Relaxed structures from a DFT study of these cases:
- the reaction Hf* + F* + H2(g) → HfH* + HF(g) at the added Hf atom (originally bonded to 6 F) on HfF4(100) with one added HfF4 unit
- the reaction HfH* + 3 F* → HfHF3(g) at the added Hf atom (originally bonded to 6 F) on HfF4(100) with one added HfF4 unit
- the reaction Hf* + 4 F* → HfF4(g) at the added Hf atom (originally bonded to 6 F) on HfF4(100) with one added HfF4 unit
- the reaction Hf* + 4 F* + H2(g) → HfHF3(g) + HF(g) at the added Hf atom (originally bonded to 6 F) on HfF4(100) with one added HfF4 unit
- the etch reaction HfF4(s) + H2(g) → HfHF3(g) + HF(g) of bulk HfF4 (C2/c)
- the reaction Hf* + F* + SiH4(g) → HfH* + SiH3F(g) at the added Hf atom (originally bonded to 6 F) on HfF4(100) with one added HfF4 unit
- the reaction Hf* + 4 F* + SiH4(g) → HfHF3(g) + SiH3F(g) at the added Hf atom (originally bonded to 6 F) on HfF4(100) with one added HfF4 unit
- the added Hf atom (originally bonded to 6 F) carrying 1 H (the surface has 1 F fewer) on HfF4(100) with one added HfF4 unit

They can include metastable forms and reference structures, such as a clean host or a free molecule. Learned potentials proposed many of the starting structures, and made any amorphous part.

A slab (F131HHf33), relaxed in r2SCAN+rVV10 with the first 54 atoms held:
165
Lattice="12.5099 0 0 -3.1301 12.1119 0 0 0 35" pbc="T T F"
F 6.862 3.337 6
F -0.847 4.198 6.009
F -0.958 9.393 6
F 3.844 10.254 6.009
F 12.185 1.041 6.611
F 3.534 3.062 6.595
F 4.365 7.097 6.611
F 8.224 9.118 6.595
F 9.27 5.714 6.898
F 1.45 11.769 6.898
F 7.005 0.626 7.086
F -0.815 6.682 7.086
F 9.272 3.13 7.294
F 1.452 9.186 7.294
Hf 7.364 2.529 7.61
Hf 10.753 4.718 7.566
Hf -0.456 8.585 7.61
Hf 2.933 10.774 7.566
F 1.586 2.205 8.095
F 6.276 8.261 8.095
F 4.196 5.037 8.199
F 8.885 11.093 8.199
F 5.468 2.561 8.308
F 10.158 8.617 8.308
F 11.482 2.902 8.389
F 3.661 8.958 8.389
Hf -0.117 1.059 8.47
Hf 3.429 3.119 8.461
Hf 4.573 7.115 8.47
Hf 8.118 9.175 8.461
F 7.421 4.031 8.985
F -0.319 5.206 9.028
F -0.399 10.087 8.985
F 4.371 11.262 9.028
F 1.973 4.347 9.243
F 6.662 10.404 9.243
F 10.512 0.708 9.254
F 3.602 1.217 9.28
F 8.157 1.512 9.276
F 6.129 6.044 9.302
F 2.691 6.764 9.254
F 8.292 7.274 9.28
F 0.337 7.568 9.277
F -1.691 12.1 9.302
F 9.638 5.04 9.384
F 1.818 11.096 9.384
F 0.243 1.979 10.409
F 4.248 3.604 10.396
Hf 7.881 5.522 10.368
Hf 1.084 5.927 10.354
F 4.932 8.034 10.409
F 8.938 9.661 10.396
Hf 0.06 11.578 10.368
Hf 5.774 11.983 10.354
F 6.289 4.596 11.419
F 2.772 5.404 11.442
F -0.684 6.389 11.376
F 5.292 10.248 11.436
F -1.529 10.647 11.387
F 7.445 11.445 11.438
F 7.188 0.312 11.457
F 4.689 0.398 11.477
F 2.297 0.93 11.506
F 9.454 1.536 11.494
F 8.672 3.915 11.459
F 0.616 4.207 11.478
F 9.349 6.428 11.512
F 6.98 6.976 11.518
F 1.605 7.573 11.51
F 0.828 9.956 11.452
F -0.014 0.387 12.295
Hf 4.389 4.422 12.31
F 4.697 6.437 12.346
Hf 5.613 8.332 12.321
Hf 9.098 10.484 12.315
Hf 0.926 2.248 12.355
F 2.798 3.083 12.379
F 7.482 9.136 12.368
F 5.197 2.58 12.735
F 3.612 8.618 12.682
F 9.863 8.617 12.736
F 11.44 2.582 12.772
F 2.543 10.795 12.993
Hf 5.932 0.701 13.142
Hf 9.416 2.857 13.109
F 10.326 4.755 13.15
Hf 10.654 6.768 13.107
F -0.267 8.133 13.125
Hf 1.616 8.943 13.093
F 7.561 2.031 13.161
F -0.11 5.762 13.744
F 4.007 0.518 13.91
F 5.667 4.767 13.944
F 5.589 9.695 13.904
F -2.059 10.827 13.87
F 9.735 0.912 13.951
F 1.578 1.174 14
F 0.978 3.58 14.003
F 8.036 4.205 13.953
F 3.184 4.882 14.044
F 8.672 6.598 13.97
F 1.969 7.087 14.002
F 6.278 7.292 14.038
F 7.919 10.943 13.991
F 0.37 10.224 14.072
F 4.397 11.812 14.056
F 10.034 3.122 15.047
Hf 1.407 5.328 15.003
F 2.599 9.298 15.02
F 6.051 1.46 15.108
Hf 7.155 5.693 15.067
F -1.753 7.332 15.059
Hf 6.162 11.309 15.057
Hf -0.655 11.711 15.208
F -1.133 9.755 15.943
F 1.38 11.429 15.946
F -0.285 4.473 15.995
F 0.454 6.834 16.002
F 7.034 9.676 16.003
F 8.371 0.792 16.134
F 2.889 1.45 16.109
F 5.385 6.074 16.147
F -2.5 12.088 16.082
F 6.702 3.886 16.204
F 8.85 5.153 16.16
F 4.602 10.408 16.202
F 2.111 3.938 16.413
F 2.786 6.322 16.359
F 7.541 7.212 16.428
F 7.466 12.078 16.448
Hf 2.665 10.215 16.841
Hf 10.447 4.082 16.935
F 1.015 9.028 16.95
Hf 6.965 1.991 16.986
F 11.408 2.235 16.954
Hf -0.912 7.977 17.043
H -0.508 11.557 17.199
F 4.934 2.287 17.277
F 8.778 2.919 17.346
F 10.767 6.077 17.299
F 9.605 8.352 17.277
F 3.251 12.101 17.434
F 3.539 8.521 17.64
Hf 12.065 0.491 17.81
Hf 3.015 2.728 17.781
F 4.164 4.535 17.841
Hf 4.187 6.561 17.787
F 1.123 1.886 17.916
Hf 7.591 8.763 17.864
F 8.669 10.558 18.026
F 5.929 7.35 18.326
F 6.175 9.902 18.473
F 0.014 7.297 18.565
F -1.05 9.512 18.592
F 1.672 10.627 18.675
F 10.745 3.963 18.785
F 3.477 1.022 18.934
F 6.906 2.112 18.867
F 10.904 0.846 19.239
Hf -0.233 11.208 19.169
F -2.118 11.922 19.218
F 2.51 3.442 19.448
F 3.435 6.465 19.497
F 8.209 8.116 19.525
F -0.016 11.036 21.028

A slab (F131HHf33), relaxed in r2SCAN+rVV10 with the first 54 atoms held:
165
Lattice="12.5099 0 0 -3.1301 12.1119 0 0 0 35" pbc="T T F"
F 6.862 3.337 6
F -0.847 4.198 6.009
F -0.958 9.393 6
F 3.844 10.254 6.009
F 12.185 1.041 6.611
F 3.534 3.062 6.595
F 4.365 7.097 6.611
F 8.224 9.118 6.595
F 9.27 5.714 6.898
F 1.45 11.769 6.898
F 7.005 0.626 7.086
F -0.815 6.682 7.086
F 9.272 3.13 7.294
F 1.452 9.186 7.294
Hf 7.364 2.529 7.61
Hf 10.753 4.718 7.566
Hf -0.456 8.585 7.61
Hf 2.933 10.774 7.566
F 1.586 2.205 8.095
F 6.276 8.261 8.095
F 4.196 5.037 8.199
F 8.885 11.093 8.199
F 5.468 2.561 8.308
F 10.158 8.617 8.308
F 11.482 2.902 8.389
F 3.661 8.958 8.389
Hf -0.117 1.059 8.47
Hf 3.429 3.119 8.461
Hf 4.573 7.115 8.47
Hf 8.118 9.175 8.461
F 7.421 4.031 8.985
F -0.319 5.206 9.028
F -0.399 10.087 8.985
F 4.371 11.262 9.028
F 1.973 4.347 9.243
F 6.662 10.404 9.243
F 10.512 0.708 9.254
F 3.602 1.217 9.28
F 8.157 1.512 9.276
F 6.129 6.044 9.302
F 2.691 6.764 9.254
F 8.292 7.274 9.28
F 0.337 7.568 9.277
F -1.691 12.1 9.302
F 9.638 5.04 9.384
F 1.818 11.096 9.384
F 0.243 1.979 10.409
F 4.248 3.604 10.396
Hf 7.881 5.522 10.368
Hf 1.084 5.927 10.354
F 4.932 8.034 10.409
F 8.938 9.661 10.396
Hf 0.06 11.578 10.368
Hf 5.774 11.983 10.354
F 7.168 0.311 11.423
F 8.641 3.898 11.447
F 6.277 4.617 11.416
F 2.771 5.396 11.439
F -0.657 6.373 11.423
F 0.88 9.936 11.387
F -1.524 10.655 11.42
F 7.461 11.448 11.418
F 4.69 0.378 11.475
F 2.29 0.924 11.527
F 9.454 1.509 11.524
F 0.612 4.2 11.472
F 9.341 6.452 11.515
F 6.971 6.982 11.514
F 1.63 7.575 11.485
F 5.3 10.254 11.451
F -0.005 0.388 12.319
Hf 0.914 2.268 12.334
Hf 4.387 4.425 12.317
Hf 5.607 8.328 12.333
Hf 9.072 10.483 12.314
F 2.789 3.077 12.377
F 4.684 6.446 12.37
F 7.48 9.132 12.372
F 5.213 2.589 12.696
F 11.435 2.575 12.742
F 3.607 8.625 12.708
F 9.877 8.631 12.713
F 10.307 4.756 13.034
Hf 5.955 0.711 13.119
F 7.554 2.062 13.105
Hf 9.422 2.87 13.114
Hf 10.643 6.777 13.135
F -0.238 8.096 13.135
Hf 1.614 8.925 13.086
F 2.539 10.804 13.065
F 0.23 10.347 13.731
F 3.949 0.695 13.818
F 5.691 4.768 13.937
F -0.253 5.718 13.925
F 1.93 6.957 13.906
F 5.57 9.669 13.936
F -2.156 10.831 13.934
F 4.481 11.859 13.95
F 0.94 3.596 13.982
F 8.064 4.186 14.006
F 3.2 4.839 14.047
F 8.724 6.566 14.028
F 6.323 7.281 14.029
F 7.837 10.951 13.975
F 9.722 0.999 14.068
F 1.539 1.206 14.052
F 10.178 3.242 15.015
Hf 1.414 5.299 15.037
F -1.747 7.566 15.03
F 2.279 9.14 15.05
Hf -0.588 11.741 14.984
F 6.097 1.456 15.076
Hf 7.149 5.686 15.102
Hf 6.107 11.305 15.099
F 1.516 11.379 15.529
F 0.454 6.853 15.996
F -0.787 9.914 15.997
F 6.896 9.695 16.099
F 4.371 10.503 16.105
F 8.358 0.713 16.25
F 6.675 3.878 16.195
F -0.132 4.413 16.207
F 8.783 5.114 16.236
F 5.384 6.083 16.154
F -2.257 11.947 16.238
F 2.98 1.132 16.325
F 2.277 3.784 16.282
F 2.754 6.246 16.379
F 7.57 7.245 16.424
F 7.57 12.062 16.404
Hf 10.458 4.094 16.944
Hf 2.447 10.277 16.936
Hf 6.946 1.996 16.993
F 11.348 2.209 17.07
F 10.731 6.109 17.07
Hf -0.894 8.004 17.056
F 4.927 2.379 17.209
F 9.649 8.502 17.232
F 1.076 8.826 17.219
F 8.79 2.882 17.285
F 6.2 0.072 17.476
F 3.603 8.541 17.462
H 0.75 11.193 17.458
Hf 12.151 0.463 17.811
Hf 3.036 2.708 17.83
Hf 4.17 6.622 17.79
F 1.125 1.957 17.876
F 4.099 4.584 17.928
Hf 7.606 8.752 17.907
F 8.635 10.571 18.123
F 5.953 7.317 18.34
F -0.263 7.168 18.636
F -0.907 9.548 18.623
F 6.201 9.844 18.605
F 10.637 4.091 18.808
F 6.878 2.201 18.863
F 3.594 1.01 18.976
F 2.049 10.332 19.026
F -1.804 11.871 18.967
Hf 0.096 11.136 19.244
F 11.263 0.827 19.42
F 2.548 3.373 19.517
F 3.363 6.623 19.476
F 8.299 7.988 19.483
F 0.39 10.994 21.094

A slab (F131HHf33), relaxed in r2SCAN+rVV10 with the first 54 atoms held:
165
Lattice="12.5099 0 0 -3.1301 12.1119 0 0 0 35" pbc="T T F"
F 6.862 3.337 6
F -0.847 4.198 6.009
F -0.958 9.393 6
F 3.844 10.254 6.009
F 12.185 1.041 6.611
F 3.534 3.062 6.595
F 4.365 7.097 6.611
F 8.224 9.118 6.595
F 9.27 5.714 6.898
F 1.45 11.769 6.898
F 7.005 0.626 7.086
F -0.815 6.682 7.086
F 9.272 3.13 7.294
F 1.452 9.186 7.294
Hf 7.364 2.529 7.61
Hf 10.753 4.718 7.566
Hf -0.456 8.585 7.61
Hf 2.933 10.774 7.566
F 1.586 2.205 8.095
F 6.276 8.261 8.095
F 4.196 5.037 8.199
F 8.885 11.093 8.199
F 5.468 2.561 8.308
F 10.158 8.617 8.308
F 11.482 2.902 8.389
F 3.661 8.958 8.389
Hf -0.117 1.059 8.47
Hf 3.429 3.119 8.461
Hf 4.573 7.115 8.47
Hf 8.118 9.175 8.461
F 7.421 4.031 8.985
F -0.319 5.206 9.028
F -0.399 10.087 8.985
F 4.371 11.262 9.028
F 1.973 4.347 9.243
F 6.662 10.404 9.243
F 10.512 0.708 9.254
F 3.602 1.217 9.28
F 8.157 1.512 9.276
F 6.129 6.044 9.302
F 2.691 6.764 9.254
F 8.292 7.274 9.28
F 0.337 7.568 9.277
F -1.691 12.1 9.302
F 9.638 5.04 9.384
F 1.818 11.096 9.384
F 0.243 1.979 10.409
F 4.248 3.604 10.396
Hf 7.881 5.522 10.368
Hf 1.084 5.927 10.354
F 4.932 8.034 10.409
F 8.938 9.661 10.396
Hf 0.06 11.578 10.368
Hf 5.774 11.983 10.354
F 7.173 0.333 11.421
F 6.288 4.591 11.421
F 2.77 5.386 11.431
F -0.663 6.394 11.404
F 0.864 9.912 11.371
F 5.28 10.254 11.448
F -1.516 10.65 11.42
F 7.442 11.438 11.42
F 4.661 0.383 11.508
F 2.287 0.934 11.508
F 9.454 1.517 11.52
F 8.678 3.913 11.462
F 0.606 4.204 11.471
F 9.35 6.432 11.52
F 6.974 6.969 11.521
F 1.628 7.55 11.534
F -0.022 0.387 12.275
Hf 0.912 2.271 12.335
Hf 4.387 4.418 12.319
F 4.694 6.43 12.333
Hf 5.607 8.324 12.333
F 7.474 9.126 12.347
Hf 9.07 10.481 12.297
F 2.796 3.074 12.392
F 5.2 2.57 12.732
F 3.614 8.591 12.743
F 9.859 8.627 12.739
F 11.438 2.581 12.77
F 2.596 10.794 12.941
Hf 5.978 0.701 13.126
F 7.564 2.051 13.138
Hf 9.424 2.869 13.131
F 10.336 4.761 13.138
Hf 10.652 6.776 13.134
F -0.266 8.159 13.144
Hf 1.614 8.951 13.07
F -0.122 5.772 13.811
F 0.324 10.397 13.772
F 5.598 9.678 13.925
F -2.166 10.841 13.906
F 4.083 0.561 13.984
F 9.734 0.952 14.016
F 1.545 1.15 13.977
F 0.969 3.576 14
F 8.038 4.213 13.959
F 5.656 4.759 13.95
F 3.153 4.92 14.021
F 8.677 6.596 13.993
F 6.27 7.273 14.044
F 7.867 10.933 13.957
F 4.461 11.826 14.013
F 1.913 7.142 14.093
F 2.414 9.444 15.02
Hf -0.655 11.707 15.027
F 6.131 1.401 15.108
F 10.045 3.167 15.064
Hf 1.4 5.312 15.07
Hf 7.148 5.683 15.092
F -1.744 7.36 15.061
Hf 6.163 11.3 15.096
F -0.902 9.729 15.738
F -0.268 4.394 16.05
F 2.841 1.359 16.056
F 6.992 9.689 16.061
F 6.705 3.841 16.183
F 8.82 5.156 16.2
F 5.394 6.015 16.186
F 0.425 6.739 16.164
F 4.512 10.422 16.168
F 1.053 11.309 16.193
F 8.431 0.721 16.261
F 2.162 3.883 16.398
F 2.809 6.297 16.37
F 7.531 7.23 16.436
F -2.184 11.87 16.396
F 7.65 12.051 16.356
Hf 2.595 10.184 16.929
Hf 6.978 1.968 17.005
Hf 10.443 4.107 16.981
F 11.319 2.204 17.056
Hf -0.921 8.077 17.071
F 1.119 8.826 17.064
F 4.937 2.271 17.231
F 9.604 8.499 17.203
F 10.757 6.114 17.28
F 8.765 2.93 17.368
F 3.151 12.099 17.393
F 3.618 8.511 17.584
Hf 3.021 2.558 17.792
Hf 4.178 6.512 17.836
Hf 12.092 0.475 17.892
F 1.054 1.965 17.913
Hf 7.583 8.741 17.908
F 4.084 4.505 17.978
F -0.894 9.944 18.145
F 8.588 10.567 18.167
H 3.262 0.712 18.305
F 5.936 7.26 18.381
F 6.122 9.811 18.525
F 10.724 4.02 18.832
F -0.377 7.558 18.801
F 1.664 10.567 18.769
F 6.887 2.068 18.877
F 10.946 0.817 19.327
F -2.054 11.995 19.297
F 3.274 6.56 19.474
F 8.271 8 19.493
F 2.832 2.897 19.625
Hf -0.162 11.231 19.603
F 3.885 0.302 20.747
F -0.646 10.011 20.942

A slab (F131HHf33), relaxed in r2SCAN+rVV10 with the first 54 atoms held:
165
Lattice="12.5099 0 0 -3.1301 12.1119 0 0 0 35" pbc="T T F"
F 6.862 3.337 6
F -0.847 4.198 6.009
F -0.958 9.393 6
F 3.844 10.254 6.009
F 12.185 1.041 6.611
F 3.534 3.062 6.595
F 4.365 7.097 6.611
F 8.224 9.118 6.595
F 9.27 5.714 6.898
F 1.45 11.769 6.898
F 7.005 0.626 7.086
F -0.815 6.682 7.086
F 9.272 3.13 7.294
F 1.452 9.186 7.294
Hf 7.364 2.529 7.61
Hf 10.753 4.718 7.566
Hf -0.456 8.585 7.61
Hf 2.933 10.774 7.566
F 1.586 2.205 8.095
F 6.276 8.261 8.095
F 4.196 5.037 8.199
F 8.885 11.093 8.199
F 5.468 2.561 8.308
F 10.158 8.617 8.308
F 11.482 2.902 8.389
F 3.661 8.958 8.389
Hf -0.117 1.059 8.47
Hf 3.429 3.119 8.461
Hf 4.573 7.115 8.47
Hf 8.118 9.175 8.461
F 7.421 4.031 8.985
F -0.319 5.206 9.028
F -0.399 10.087 8.985
F 4.371 11.262 9.028
F 1.973 4.347 9.243
F 6.662 10.404 9.243
F 10.512 0.708 9.254
F 3.602 1.217 9.28
F 8.157 1.512 9.276
F 6.129 6.044 9.302
F 2.691 6.764 9.254
F 8.292 7.274 9.28
F 0.337 7.568 9.277
F -1.691 12.1 9.302
F 9.638 5.04 9.384
F 1.818 11.096 9.384
F 0.243 1.979 10.409
F 4.248 3.604 10.396
Hf 7.881 5.522 10.368
Hf 1.084 5.927 10.354
F 4.932 8.034 10.409
F 8.938 9.661 10.396
Hf 0.06 11.578 10.368
Hf 5.774 11.983 10.354
F 7.175 0.334 11.429
F 8.655 3.9 11.449
F 6.279 4.602 11.423
F 2.775 5.394 11.43
F -0.66 6.354 11.421
F 0.86 9.956 11.439
F 5.273 10.253 11.444
F -1.514 10.642 11.41
F 7.434 11.436 11.431
F 4.691 0.388 11.475
F 2.298 0.935 11.506
F 9.445 1.521 11.517
F 0.617 4.203 11.475
F 9.338 6.433 11.542
F 6.972 6.977 11.504
F 1.638 7.566 11.513
F -0.015 0.374 12.247
Hf 0.911 2.271 12.333
Hf 4.38 4.421 12.325
Hf 5.61 8.324 12.323
F 7.475 9.133 12.341
Hf 9.084 10.479 12.298
F 2.791 3.078 12.396
F 4.691 6.439 12.357
F 5.19 2.569 12.744
F 3.612 8.605 12.739
F 9.853 8.622 12.736
F 11.438 2.569 12.763
F 2.549 10.793 13.035
Hf 5.962 0.697 13.118
Hf 9.422 2.874 13.117
F 10.341 4.752 13.077
F -0.263 8.132 13.052
Hf 1.612 8.925 13.099
F 7.557 2.055 13.178
Hf 10.661 6.778 13.152
F 4.003 0.51 13.875
F 8.047 4.236 13.949
F 5.657 4.759 13.946
F -0.201 5.765 13.943
F 5.608 9.659 13.917
F -2.103 10.826 13.902
F 9.756 0.963 14.006
F 1.496 1.152 13.958
F 0.956 3.593 14.008
F 3.154 4.91 14.031
F 6.349 7.266 14.005
F 0.319 10.248 13.986
F 7.895 10.939 13.964
F 4.483 11.819 13.953
F 8.769 6.581 14.087
F 1.884 7.086 14.067
F 10.072 3.212 15.041
F -1.666 7.578 15.048
F 6.056 1.33 15.108
Hf 1.414 5.279 15.125
Hf 7.139 5.68 15.095
F 2.462 9.318 15.067
Hf 6.157 11.302 15.057
Hf -0.654 11.764 15.067
F 2.855 1.512 15.908
F 7.003 9.694 16.041
F 5.4 6.086 16.131
F -0.966 9.947 16.063
F 4.527 10.408 16.124
F 1.2 11.366 16.083
F 8.384 0.741 16.171
F 6.637 3.8 16.156
F -0.208 4.371 16.159
F 0.46 6.775 16.186
F 8.74 5.11 16.264
F -2.317 12.034 16.271
F 2.264 3.874 16.408
F 2.82 6.285 16.396
F 7.556 7.24 16.426
F 7.559 12.065 16.372
Hf 2.634 10.175 16.91
Hf 6.949 1.951 16.998
Hf 10.42 4.109 16.972
F 11.267 2.215 17.066
F 10.727 6.126 17.127
Hf -0.917 8.067 17.089
F 1.063 8.918 17.142
F 4.903 2.117 17.311
F 8.75 2.896 17.33
F 9.619 8.482 17.281
F 3.253 12.053 17.437
F 3.593 8.503 17.612
H 2.893 0.361 17.727
Hf 2.968 2.455 17.838
Hf 12.011 0.474 17.87
F 0.996 1.906 17.902
F 4.359 4.483 17.942
Hf 4.202 6.444 17.852
Hf 7.558 8.741 17.893
F 8.582 10.566 18.123
F 5.947 7.268 18.362
F 6.104 9.836 18.489
F -0.925 9.82 18.553
F 1.632 10.743 18.734
F 10.621 4.093 18.832
F -0.388 7.391 18.767
F 6.909 2.07 18.874
F 2.305 3.666 19.135
F 10.859 0.808 19.308
F -2.146 11.992 19.305
Hf -0.183 11.464 19.384
F 3.332 6.524 19.505
F 8.226 8.076 19.523
F 3.472 1.363 19.606
F 0.018 11.235 21.24
